Relaxed surfaces of MgMn2O4 (I41/amd)

Miller indices refer to the conventional cell with roughly a = 5.7 Å, c = 9.3 Å. A slab's termination, or an adsorbate's site, needn't be the most stable one. Unless it was free, the lattice is the bulk crystal's, which may come from another functional.

A (001) slab (8 Mg, 16 Mn and 32 O atoms), relaxed in r2SCAN with the first 26 atoms held:
56
Lattice="8.031 0 0 0 8.0999 0 0 0 23.6633" pbc="T T F"
Mn 6.023 0 9.412
O 4.112 0.102 9.378
O 5.926 1.922 9.378
Mn 4.016 2.025 9.412
O 2.105 2.127 9.447
O 3.919 3.947 9.447
Mn 2.008 4.05 9.412
O 0.097 4.152 9.378
O 1.911 5.972 9.378
Mn 0 6.075 9.412
O 6.12 6.177 9.447
O 7.934 7.997 9.447
Mg 7.027 3.037 10.58
Mg 3.012 7.087 10.58
Mn 0 0 11.748
Mn 2.008 2.025 11.748
O 3.919 2.127 11.714
O 2.105 3.947 11.714
Mn 4.016 4.05 11.748
Mn 6.023 6.075 11.748
O 7.934 6.177 11.714
O 6.12 7.997 11.714
O 1.911 0.102 11.782
O 0.097 1.922 11.782
O 5.926 4.152 11.782
O 4.112 5.972 11.782
Mg 7.712 7.776 6.654
O 5.832 0.065 7.011
O 7.83 1.89 7.011
O 0.042 5.885 7.02
O 1.857 7.898 7.014
Mn 5.903 1.991 7.125
O 6.112 3.845 7.095
Mn 7.98 3.923 7.132
Mn 1.959 5.967 7.138
O 3.813 6.183 7.098
Mn 3.888 8.051 7.131
O 4.049 1.807 7.21
O 1.794 4.104 7.21
Mg 5 5.047 8.155
Mg 1.1 1.116 8.272
Mg 5.115 0.91 12.887
Mg 0.984 5.079 13.005
O 5.811 6.02 13.949
Mn 1.887 0.035 14.036
O 0.034 0.217 13.952
Mn 7.903 2.074 14.03
Mn 5.976 4.158 14.022
Mn 3.965 6.202 14.029
O 3.815 0.134 14.149
O 5.874 2.228 14.144
O 7.829 3.943 14.062
O 4.06 4.24 14.143
O 2.097 6.281 14.066
O 1.816 1.96 14.153
Mg 3.698 2.349 14.509

A (001) slab (8 Mg, 16 Mn and 32 O atoms), relaxed in r2SCAN with the first 15 atoms held:
56
Lattice="8.031 0 0 0 8.0999 0 0 0 23.6633" pbc="T T F"
Mg 7.712 7.776 6.654
O 5.832 0.065 7.011
O 7.83 1.89 7.011
O 0.042 5.885 7.02
O 1.857 7.898 7.014
Mn 5.903 1.991 7.125
O 6.112 3.845 7.095
Mn 7.98 3.923 7.132
Mn 1.959 5.967 7.138
O 3.813 6.183 7.098
Mn 3.888 8.051 7.131
O 4.049 1.807 7.21
O 1.794 4.104 7.21
Mg 5 5.047 8.155
Mg 1.1 1.116 8.272
O 7.872 7.938 9.12
Mn 3.996 2.024 9.324
O 4.052 0.092 9.38
O 5.895 1.88 9.374
Mn 1.992 4.046 9.408
O 0.066 4.109 9.369
O 1.861 5.962 9.38
Mn 7.985 6.039 9.383
O 6.08 6.141 9.407
Mn 5.975 8.055 9.378
O 3.908 3.933 9.471
O 2.116 2.125 9.56
Mg 6.969 3.027 10.572
Mg 2.959 7.073 10.584
O 6.132 7.967 11.564
O 0.048 1.912 11.743
Mn 6.003 6.045 11.731
O 7.92 6.162 11.669
O 1.884 0.124 11.772
Mn 1.961 2.04 11.772
O 2.064 3.953 11.761
Mn 3.97 4.056 11.773
O 5.871 4.13 11.775
O 4.077 5.977 11.761
Mn 8.017 8.079 11.8
O 3.863 2.152 12.158
Mg 5.23 0.765 12.983
Mg 0.947 5.082 13.009
O 8.014 0.195 13.917
O 5.798 6.039 13.903
Mn 1.86 0.016 14.045
Mn 5.963 4.159 14.036
Mn 3.937 6.19 14.048
Mn 7.88 2.076 14.06
O 7.814 3.945 14.068
O 2.064 6.268 14.065
O 3.794 0.07 14.154
O 1.758 1.928 14.184
O 5.909 2.217 14.154
O 4.061 4.266 14.18
Mg 3.662 2.354 14.269

A (001) slab with H added as an adsorbate (1 H, 8 Mg, 16 Mn and 32 O atoms, net moment 1 μB), relaxed in r2SCAN with the first 15 atoms held:
57
Lattice="8.031 0 0 0 8.0999 0 0 0 23.6633" pbc="T T F"
Mg 7.712 7.776 6.654
O 5.832 0.065 7.011
O 7.83 1.89 7.011
O 0.042 5.885 7.02
O 1.857 7.898 7.014
Mn 5.903 1.991 7.125
O 6.112 3.845 7.095
Mn 7.98 3.923 7.132
Mn 1.959 5.967 7.138
O 3.813 6.183 7.098
Mn 3.888 8.051 7.131
O 4.049 1.807 7.21
O 1.794 4.104 7.21
Mg 5 5.047 8.155
Mg 1.1 1.116 8.272
O 7.882 7.948 9.165
Mn 3.991 2.027 9.332
O 4.053 0.093 9.377
O 5.894 1.883 9.384
Mn 1.991 4.039 9.412
O 0.064 4.103 9.367
O 1.86 5.959 9.377
Mn 7.986 6.033 9.378
O 6.083 6.149 9.395
Mn 5.971 8.06 9.374
O 3.905 3.936 9.467
O 2.111 2.122 9.564
Mg 6.979 3.025 10.585
Mg 2.959 7.074 10.575
O 7.928 6.168 11.635
O 6.135 7.978 11.565
O 4.091 5.99 11.745
Mn 6.009 6.051 11.724
Mn 8.024 8.081 11.714
O 1.881 0.113 11.778
O 0.032 1.897 11.791
Mn 1.95 2.046 11.827
O 2.057 3.959 11.754
Mn 3.97 4.073 11.756
O 5.871 4.143 11.763
O 3.852 2.173 12.089
Mg 5.192 0.871 12.902
Mg 0.965 5.097 12.987
O 5.873 6.099 13.91
Mn 3.997 6.201 14.028
Mn 1.965 8.06 14.028
O 8.019 8.063 13.972
O 3.853 0.031 14.094
Mn 7.857 2.139 14.118
O 7.797 4.1 14.096
Mn 5.981 4.185 14.056
O 2.125 6.231 14.06
O 1.851 1.825 14.165
O 5.744 2.255 14.201
O 4.07 4.316 14.154
H 7.444 7.319 14.24
Mg 3.695 2.412 14.308

A (001) slab with H added as an adsorbate (1 H, 8 Mg, 16 Mn and 32 O atoms, net moment 1 μB), relaxed in r2SCAN with the first 15 atoms held:
57
Lattice="8.031 0 0 0 8.0999 0 0 0 23.6633" pbc="T T F"
Mg 7.712 7.776 6.654
O 5.832 0.065 7.011
O 7.83 1.89 7.011
O 0.042 5.885 7.02
O 1.857 7.898 7.014
Mn 5.903 1.991 7.125
O 6.112 3.845 7.095
Mn 7.98 3.923 7.132
Mn 1.959 5.967 7.138
O 3.813 6.183 7.098
Mn 3.888 8.051 7.131
O 4.049 1.807 7.21
O 1.794 4.104 7.21
Mg 5 5.047 8.155
Mg 1.1 1.116 8.272
O 7.879 7.948 9.184
O 4.069 0.078 9.381
O 5.902 1.87 9.375
Mn 4.003 2.017 9.367
O 3.916 3.942 9.449
Mn 1.997 4.043 9.392
O 0.061 4.108 9.376
O 1.869 5.97 9.384
Mn 7.997 6.034 9.382
O 6.08 6.146 9.433
Mn 5.976 8.064 9.409
O 2.117 2.12 9.539
Mg 6.959 2.997 10.582
Mg 2.991 7.083 10.601
O 2.072 3.976 11.649
O 0.066 1.908 11.742
Mn 3.972 4.055 11.694
Mn 6.002 6.046 11.678
O 7.924 6.159 11.652
O 6.134 7.939 11.749
O 1.884 0.061 11.815
Mn 1.969 2.037 11.754
O 5.899 4.139 11.78
O 4.071 5.973 11.817
Mn 8.017 8.079 11.762
O 3.844 2.179 11.885
Mg 0.932 4.993 12.842
Mg 5.983 0.017 13.826
Mg 3.932 2.07 13.923
O 7.934 0.203 13.996
O 1.897 2.004 14.004
Mn 8.022 2.086 14.021
Mn 6.054 4.064 14.016
Mn 4.041 6.043 14.045
O 5.885 6.018 14.001
Mn 1.937 8.052 13.99
O 7.905 3.96 14.082
O 4.176 4.129 14.108
O 6.04 2.134 14.177
O 2.066 5.926 14.226
O 4.017 7.972 14.219
H 1.794 5.441 15.015

A (001) slab (8 Mg, 16 Mn and 32 O atoms), relaxed in r2SCAN with the first 15 atoms held:
56
Lattice="8.031 0 0 0 8.0999 0 0 0 23.6633" pbc="T T F"
Mg 7.712 7.776 6.654
O 5.832 0.065 7.011
O 7.83 1.89 7.011
O 0.042 5.885 7.02
O 1.857 7.898 7.014
Mn 5.903 1.991 7.125
O 6.112 3.845 7.095
Mn 7.98 3.923 7.132
Mn 1.959 5.967 7.138
O 3.813 6.183 7.098
Mn 3.888 8.051 7.131
O 4.049 1.807 7.21
O 1.794 4.104 7.21
Mg 5 5.047 8.155
Mg 1.1 1.116 8.272
O 7.884 7.952 9.209
O 4.072 0.079 9.377
O 5.906 1.87 9.382
Mn 4.006 2.019 9.373
O 3.913 3.943 9.446
Mn 1.997 4.047 9.392
O 0.062 4.103 9.371
O 1.869 5.968 9.382
Mn 7.999 6.028 9.388
O 6.084 6.148 9.428
Mn 5.975 8.064 9.411
O 2.115 2.128 9.532
Mg 6.967 3.001 10.592
Mg 2.997 7.077 10.597
O 7.936 6.143 11.65
Mn 1.963 2.044 11.717
O 2.053 3.969 11.697
Mn 3.964 4.057 11.698
Mn 6.016 6.031 11.681
Mn 0 8.061 11.714
O 1.89 0.092 11.768
O 0.059 1.892 11.752
O 5.894 4.127 11.78
O 4.095 5.969 11.777
O 6.151 7.928 11.773
O 3.839 2.178 11.857
Mg 0.971 5.057 12.947
Mg 6.004 8.067 13.831
Mg 3.951 2.058 13.887
O 0.016 0.148 13.99
O 1.915 1.843 14.041
Mn 8.014 2.053 13.992
O 7.885 3.907 14.04
Mn 6.032 4.06 14.003
Mn 3.95 6.048 14.005
O 5.841 6.011 14.012
O 2.095 6.194 14.045
Mn 1.961 8.045 13.992
O 4.146 4.106 14.052
O 6.054 2.081 14.16
O 3.922 8.026 14.159
